Relaxed structures from a DFT study of a C dangling bond (backed by three C, a C on a Si site of the top layer) near the interface of SiO2 on the polar faces of 4H-SiC (model 4)

They can include metastable forms and reference structures, such as a clean host or a free molecule. Learned potentials proposed many of the starting structures, and made any amorphous part.

A reaction's end (C92H10O63Si118), relaxed in HSE06:
283
Lattice="11.0972 0 0 -0.4268 11.089 0 -0.2095 -0.4619 25.8273" pbc="T T T"
C 10.216 9.21 0.565
C 1.646 0.39 0.73
C 9.738 1.121 0.732
C 6.711 1.917 0.7
C 0.763 3.328 0.725
C 8.886 4.12 0.665
C 7.176 9.961 0.682
C 3.77 2.571 0.846
C 5.922 4.713 0.821
C 2.946 5.531 0.794
C -0.041 6.279 0.777
C 8.046 7.029 0.809
C 5.07 7.734 0.842
C 2.186 8.561 0.773
C 4.181 10.662 0.762
Si 6.318 0.149 1.267
Si 8.45 2.371 1.31
Si 1.682 6.788 1.321
Si 9.77 7.518 1.324
Si 0.805 9.742 1.323
Si 8.919 10.455 1.266
Si 3.35 0.838 1.392
Si 0.351 1.606 1.358
Si 2.479 3.814 1.371
Si 10.595 4.568 1.355
Si 7.627 5.302 1.391
Si 4.646 6.002 1.377
Si 6.771 8.238 1.395
Si 5.446 3.054 1.532
Si 3.842 8.968 1.532
C 6.35 0.125 3.203
C 0.362 1.595 3.244
C 8.469 2.346 3.221
C 10.602 4.555 3.246
C 1.662 6.788 3.231
C 9.764 7.521 3.228
C 0.794 9.721 3.224
C 8.911 10.457 3.188
C 3.354 0.843 3.278
C 2.489 3.809 3.267
C 7.623 5.29 3.276
C 4.655 6.013 3.275
C 6.775 8.254 3.276
C 5.476 3.057 3.363
C 3.808 8.983 3.362
Si 9.748 1.1 3.845
Si 1.64 0.358 3.872
Si 6.779 1.829 3.892
Si 3.758 2.57 3.918
Si 0.781 3.321 3.876
Si 8.903 4.058 3.88
Si 5.924 4.795 3.92
Si 2.931 5.539 3.871
Si -0.054 6.288 3.854
Si 8.061 7.022 3.88
Si 5.085 7.739 3.922
Si 2.074 8.495 3.891
Si 10.182 9.236 3.855
Si 7.202 9.983 3.853
Si 4.229 10.723 3.901
C 9.747 1.099 5.743
C -0.061 6.279 5.745
C 10.179 9.239 5.746
C 1.642 0.36 5.758
C 6.777 1.832 5.778
C 3.772 2.572 5.789
C 0.782 3.316 5.758
C 8.902 4.051 5.766
C 5.923 4.795 5.791
C 2.927 5.538 5.756
C 8.052 7.016 5.765
C 5.072 7.749 5.792
C 2.068 8.498 5.77
C 7.197 9.981 5.75
C 4.221 10.72 5.78
Si 8.051 0.605 6.404
Si 5.067 1.347 6.415
Si 2.061 2.09 6.395
Si 10.177 2.819 6.397
Si 7.202 3.558 6.411
Si 4.206 4.302 6.393
Si 1.216 5.042 6.375
Si 9.33 5.779 6.386
Si 6.345 6.518 6.411
Si 3.354 7.261 6.393
Si 0.359 8.004 6.385
Si 8.472 8.746 6.383
Si 5.496 9.483 6.407
Si 2.504 10.225 6.392
Si 10.602 10.963 6.382
C -0.068 -0.12 8.274
C 8.046 0.605 8.3
C 5.066 1.341 8.306
C 2.064 2.098 8.278
C 10.176 2.816 8.299
C 7.201 3.558 8.306
C 4.209 4.296 8.27
C 1.215 5.04 8.258
C 9.322 5.776 8.275
C 6.33 6.517 8.291
C 3.352 7.258 8.276
C 0.355 8.004 8.276
C 8.465 8.743 8.275
C 5.491 9.482 8.305
C 2.503 10.224 8.281
Si 1.647 0.376 8.886
Si 9.744 1.091 8.933
Si 6.77 1.836 8.938
Si 3.778 2.576 8.895
Si 0.784 3.329 8.911
Si 8.909 4.055 8.93
Si 5.909 4.786 8.908
Si 2.927 5.521 8.876
Si -0.064 6.265 8.88
Si 8.034 7.011 8.886
Si 5.053 7.756 8.916
Si 2.074 8.493 8.886
Si 10.17 9.247 8.886
Si 7.199 9.975 8.933
Si 4.206 10.706 8.936
C 2.929 5.505 10.741
C 1.65 0.387 10.754
C 9.733 1.086 10.838
C 6.767 1.838 10.832
C 3.78 2.568 10.764
C 0.78 3.335 10.806
C 8.912 4.06 10.832
C 5.9 4.779 10.789
C -0.061 6.262 10.75
C 8.026 7.008 10.753
C 5.047 7.757 10.808
C 2.071 8.486 10.76
C 10.172 9.251 10.761
C 7.197 9.977 10.834
C 4.201 10.698 10.842
Si 1.658 6.74 11.344
Si 9.751 7.506 11.313
Si 0.799 9.746 11.339
Si 3.353 0.872 11.43
Si 0.353 1.601 11.397
Si 5.458 3.053 11.439
Si 2.512 3.78 11.408
Si 7.602 5.283 11.408
Si 4.614 6.019 11.389
Si 6.765 8.248 11.423
Si 6.34 0.116 11.477
Si 8.469 2.343 11.48
Si 10.617 4.577 11.487
Si 3.749 8.966 11.471
Si 8.902 10.438 11.507
C 9.744 7.503 13.126
C 1.694 6.682 13.185
C 0.838 9.791 13.175
C 0.328 1.604 13.253
C 2.627 3.653 13.309
C 7.562 5.271 13.289
C 4.593 6.022 13.258
C 6.771 8.242 13.312
C 6.336 0.12 13.379
C 3.384 1.027 13.352
C 8.444 2.359 13.398
C 5.293 3.006 13.351
C 3.722 8.963 13.434
C 10.646 4.603 13.489
C 8.909 10.404 13.525
Si 1.639 0.407 13.841
C 3.766 2.571 13.765
Si 8.094 7.011 13.806
Si 0.85 3.272 13.945
Si 5.807 4.769 13.883
Si 2.928 5.447 13.87
Si -0.004 6.475 13.916
Si 5.08 7.702 13.914
Si 1.893 8.416 13.903
Si 10.343 9.097 13.917
Si 9.748 1.102 13.966
Si 6.712 1.865 14.008
Si 8.86 4.113 14.011
Si 4.175 10.738 13.955
Si 7.125 9.935 14.057
H 3.754 2.572 14.854
C 0.376 8.011 15.125
O 8.444 6.983 15.413
O 1.389 0.383 15.487
O 5.657 4.903 15.51
O 2.816 5.408 15.506
O 5.369 7.504 15.526
O 9.976 1.208 15.605
O 6.904 1.949 15.636
O 0.852 2.979 15.588
O 8.623 4.362 15.636
O 4.224 10.588 15.593
O 6.756 9.877 15.688
Si 0.381 1.509 16.139
H 0.378 8.071 16.206
H 3.058 0.83 16.546
Si 8.467 5.757 16.476
Si 5.618 6.211 16.485
Si 5.436 10.218 16.609
O 3.471 1.652 16.817
H 2.762 2.259 17.035
Si 2.915 5.501 17.113
Si 6.742 1.865 17.242
O 7.052 6.036 17.271
O 9.793 5.769 17.391
O 4.314 6.284 17.449
O 6.191 0.393 17.544
O 1.457 6.094 17.527
O 0.513 1.446 17.724
O 5.696 2.993 17.693
O 4.875 9.209 17.77
O 3.241 4.13 17.922
O 8.067 1.936 18.199
Si -0.01 6.227 18.225
O -0.321 7.786 18.56
Si 4.533 3.478 18.69
Si 0.247 0.894 19.219
O 10.52 10.4 19.152
Si 4.588 9.641 19.319
O 3.948 -0.242 19.471
O 0.056 5.267 19.546
O 3.836 2.341 19.555
Si -0.005 8.966 19.619
O 5.382 4.398 19.745
O 10.133 1.789 19.826
Si 8.508 1.955 19.771
O 1.593 9.026 19.772
O 5.968 10.016 20.011
O 1.623 1.002 20.06
Si 3.24 1.011 20.188
O 2.257 6.488 20.236
O 4.033 8.389 20.195
O 7.905 3.367 20.34
Si 2.538 8.037 20.632
O 7.977 0.761 20.747
Si 1.089 5.477 20.756
Si 6.453 3.905 20.867
O 8.252 9.274 20.95
O 10.575 8.498 21.08
Si 7.071 10.35 21.099
O 1.799 4.173 21.405
O 5.825 2.612 21.603
O 3.65 1.101 21.767
O 8.594 6.758 21.751
Si 9.163 8.269 21.807
O 6.592 5.131 21.904
O 0.395 6.198 22.027
O 2.154 8.216 22.211
Si 4.582 2.185 22.517
O 6.55 10.068 22.613
Si 7.513 6.113 22.775
O 3.795 3.537 22.931
Si 2.442 4.377 22.897
Si 1.389 7.031 23.028
O 2.599 5.953 23.308
O 6.648 7.382 23.391
O 9.204 8.58 23.41
Si 6.25 8.946 23.747
O 5.204 1.575 23.893
O 8.255 5.189 23.923
O 4.645 9.031 23.976
O 0.984 1.425 24.133
O 7.659 2.562 24.074
O 10.127 3.264 24.115
O 1.488 3.906 24.087
O -0.007 10.059 24.095
O 2.975 -0.345 24.17
O 0.337 7.471 24.178
Si 10.384 8.682 24.525
Si 8.659 3.74 24.602
Si 1.478 0.004 24.703
Si 0.477 2.845 24.706
Si 6.273 2.29 24.877
Si 3.469 9.623 24.9
O 7.037 9.458 25.07
O 5.747 3.843 25.248
O 2.455 8.332 25.231
H 9.536 0.672 25.461
H 2.767 5.077 25.531
H -0.252 5.805 25.51
H 7.798 6.56 25.547
H 3.63 2.118 25.581
H 4.799 7.281 25.578

A reaction's end (C92H10O63Si118), relaxed in HSE06:
283
Lattice="11.0972 0 0 -0.4268 11.089 0 -0.2095 -0.4619 25.8273" pbc="T T T"
C 10.216 9.207 0.564
C 1.647 0.386 0.727
C 9.739 1.117 0.731
C 6.713 1.913 0.701
C 0.765 3.323 0.724
C 8.887 4.114 0.665
C 7.176 9.958 0.681
C 3.772 2.567 0.845
C 5.924 4.709 0.82
C 2.948 5.527 0.792
C -0.04 6.275 0.774
C 8.048 7.025 0.808
C 5.071 7.73 0.84
C 2.186 8.556 0.772
C 4.182 10.657 0.759
Si 6.318 0.145 1.267
Si 8.452 2.366 1.31
Si 1.683 6.784 1.318
Si 9.772 7.514 1.321
Si 0.806 9.738 1.321
Si 8.92 10.451 1.264
Si 3.351 0.834 1.389
Si 0.352 1.601 1.355
Si 2.481 3.81 1.368
Si 10.597 4.563 1.353
Si 7.629 5.298 1.389
Si 4.648 5.998 1.375
Si 6.772 8.234 1.392
Si 5.447 3.051 1.531
Si 3.843 8.963 1.529
C 6.353 0.122 3.201
C 0.366 1.592 3.242
C 8.473 2.342 3.22
C 10.606 4.551 3.244
C 1.666 6.783 3.228
C 9.768 7.517 3.226
C 0.797 9.717 3.222
C 8.914 10.454 3.186
C 3.357 0.839 3.275
C 2.493 3.805 3.264
C 7.628 5.287 3.275
C 4.659 6.009 3.273
C 6.779 8.251 3.274
C 5.48 3.053 3.362
C 3.812 8.979 3.36
Si 9.752 1.097 3.843
Si 1.644 0.355 3.869
Si 6.783 1.825 3.89
Si 3.761 2.566 3.915
Si 0.785 3.317 3.873
Si 8.907 4.054 3.879
Si 5.928 4.791 3.917
Si 2.935 5.535 3.868
Si -0.05 6.284 3.851
Si 8.065 7.018 3.877
Si 5.089 7.734 3.918
Si 2.078 8.491 3.888
Si 10.186 9.232 3.852
Si 7.205 9.98 3.85
Si 4.233 10.72 3.898
C 9.752 1.096 5.741
C -0.056 6.275 5.742
C 10.184 9.235 5.741
C 7.203 9.978 5.747
C 1.647 0.357 5.755
C 6.783 1.829 5.776
C 3.777 2.569 5.786
C 0.788 3.312 5.755
C 8.908 4.047 5.764
C 5.929 4.791 5.788
C 2.932 5.534 5.753
C 8.057 7.012 5.762
C 5.077 7.745 5.788
C 2.074 8.493 5.766
C 4.227 10.716 5.777
Si 8.057 0.602 6.402
Si 5.073 1.344 6.411
Si 2.067 2.087 6.391
Si 10.185 2.815 6.395
Si 7.208 3.555 6.409
Si 4.213 4.3 6.388
Si 1.222 5.038 6.373
Si 9.336 5.774 6.382
Si 6.351 6.514 6.407
Si 3.36 7.256 6.39
Si 0.364 8.001 6.38
Si 8.478 8.742 6.379
Si 5.503 9.478 6.401
Si 2.51 10.221 6.386
Si 10.606 10.959 6.376
C -0.064 -0.124 8.266
C 8.053 0.602 8.299
C 5.075 1.339 8.303
C 2.072 2.095 8.274
C 10.187 2.812 8.298
C 7.209 3.554 8.305
C 4.218 4.294 8.265
C 1.224 5.036 8.256
C 9.329 5.771 8.271
C 6.337 6.512 8.288
C 3.358 7.253 8.275
C 0.362 8.001 8.271
C 8.472 8.741 8.27
C 5.502 9.475 8.297
C 2.511 10.221 8.273
Si 1.65 0.371 8.873
Si 9.751 1.088 8.932
Si 6.779 1.834 8.938
Si 3.786 2.576 8.887
Si 0.796 3.326 8.912
Si 8.92 4.049 8.926
Si 5.916 4.783 8.906
Si 2.935 5.516 8.877
Si -0.058 6.261 8.873
Si 8.042 7.008 8.88
Si 5.061 7.75 8.912
Si 2.08 8.491 8.879
Si 10.177 9.244 8.881
Si 7.207 9.971 8.93
Si 4.218 10.699 8.923
C 1.652 0.381 10.737
C 2.939 5.498 10.745
C -0.053 6.259 10.74
C 8.035 7.008 10.745
C 9.742 1.083 10.839
C 6.778 1.837 10.836
C 3.789 2.568 10.756
C 0.797 3.334 10.811
C 8.927 4.051 10.826
C 5.909 4.777 10.79
C 5.056 7.752 10.804
C 2.078 8.485 10.751
C 10.18 9.25 10.757
C 7.205 9.975 10.832
C 4.217 10.689 10.822
Si 1.664 6.738 11.332
Si 9.761 7.504 11.305
Si 0.805 9.744 11.333
Si 3.362 0.859 11.377
Si 0.362 1.6 11.393
Si 5.467 3.05 11.436
Si 2.528 3.776 11.428
Si 7.621 5.279 11.391
Si 4.622 6.018 11.394
Si 6.773 8.247 11.42
Si 6.35 0.115 11.476
Si 8.481 2.338 11.491
Si 10.628 4.576 11.484
Si 3.757 8.961 11.458
Si 8.91 10.436 11.508
C 9.756 7.503 13.117
C 1.699 6.684 13.163
C 0.843 9.794 13.175
C 3.398 0.993 13.261
C 0.343 1.607 13.25
C 7.591 5.268 13.258
C 4.6 6.025 13.27
C 6.78 8.244 13.311
C 6.345 0.123 13.382
C 8.462 2.353 13.422
C 5.302 3.001 13.354
C 2.65 3.639 13.354
C 3.729 8.956 13.415
C 10.66 4.606 13.479
C 8.917 10.402 13.53
Si 1.659 0.412 13.808
C 3.796 2.48 13.773
Si 8.106 7.01 13.79
Si 5.844 4.788 13.855
Si 2.927 5.468 13.897
Si 0.009 6.476 13.908
Si 5.087 7.712 13.915
Si 1.9 8.412 13.895
Si 10.348 9.093 13.915
Si 4.183 10.722 13.931
Si 9.777 1.092 13.985
Si 6.72 1.867 14.032
Si 0.856 3.279 13.952
Si 8.877 4.117 14.013
Si 7.13 9.939 14.066
C 0.384 8.011 15.116
O 3.878 2.275 15.152
H 3.218 1.631 15.435
O 8.445 6.995 15.397
O 1.562 0.505 15.473
O 5.879 5.028 15.468
O 2.7 5.611 15.515
O 5.362 7.569 15.538
O 10.073 1.153 15.616
O 0.84 3.025 15.599
O 8.652 4.384 15.635
O 4.192 10.578 15.57
O 6.898 1.996 15.661
O 6.744 9.909 15.696
Si 0.466 1.532 16.154
H 3.796 3.784 16.153
H 0.402 8.059 16.196
H 4.388 4.196 16.265
Si 8.494 5.782 16.476
Si 5.69 6.286 16.487
Si 5.399 10.224 16.597
Si 2.913 5.537 17.141
Si 6.641 1.901 17.256
O 7.105 6.111 17.312
O 9.831 5.788 17.368
O 4.372 6.242 17.424
O 6.084 0.425 17.521
O 1.477 6.207 17.561
O 0.588 1.429 17.735
O 5.526 2.979 17.697
O 4.864 9.215 17.773
O 7.951 1.972 18.228
O 3.099 4.285 18.187
Si 0.002 6.262 18.234
O -0.37 7.803 18.591
Si 4.433 3.531 18.762
Si 0.235 0.897 19.218
O 10.493 10.408 19.159
Si 4.565 9.656 19.319
O 3.902 -0.246 19.468
O 3.762 2.303 19.514
O 0.066 5.279 19.539
Si -0.029 8.979 19.639
O 10.102 1.806 19.761
Si 8.477 1.962 19.773
O 5.364 4.38 19.795
O 1.571 9.023 19.783
O 5.938 10.064 20.01
O 1.575 0.984 20.121
Si 3.193 0.996 20.209
O 4.024 8.405 20.202
O 2.272 6.494 20.258
O 7.903 3.37 20.379
Si 2.53 8.046 20.642
Si 1.099 5.477 20.749
O 7.99 0.755 20.758
Si 6.446 3.892 20.903
O 8.211 9.248 20.943
O 10.558 8.528 21.108
Si 7.055 10.35 21.098
O 1.801 4.172 21.406
O 5.815 2.587 21.615
O 3.636 1.097 21.776
O 8.59 6.751 21.762
Si 9.142 8.27 21.814
O 6.582 5.118 21.94
O 0.395 6.199 22.018
O 2.147 8.225 22.221
Si 4.569 2.174 22.532
O 6.538 10.068 22.613
Si 7.512 6.109 22.79
O 3.789 3.532 22.939
Si 2.437 4.378 22.899
Si 1.381 7.032 23.024
O 2.593 5.955 23.311
O 6.646 7.379 23.401
O 9.184 8.586 23.417
Si 6.246 8.945 23.749
O 5.195 1.567 23.905
O 8.261 5.187 23.935
O 4.641 9.024 23.975
O 0.991 1.423 24.131
O 7.655 2.559 24.072
O 10.124 3.25 24.115
O 1.482 3.909 24.088
O -0.014 10.06 24.094
O 2.972 -0.351 24.167
O 0.325 7.47 24.173
Si 10.375 8.682 24.522
Si 8.66 3.732 24.603
Si 1.476 0 24.701
Si 0.477 2.841 24.704
Si 6.272 2.285 24.879
Si 3.466 9.617 24.898
O 7.031 9.465 25.069
O 5.748 3.839 25.248
O 2.451 8.327 25.23
H 9.537 0.669 25.459
H 2.77 5.073 25.529
H -0.251 5.801 25.508
H 7.8 6.556 25.546
H 3.633 2.115 25.58
H 4.801 7.277 25.576
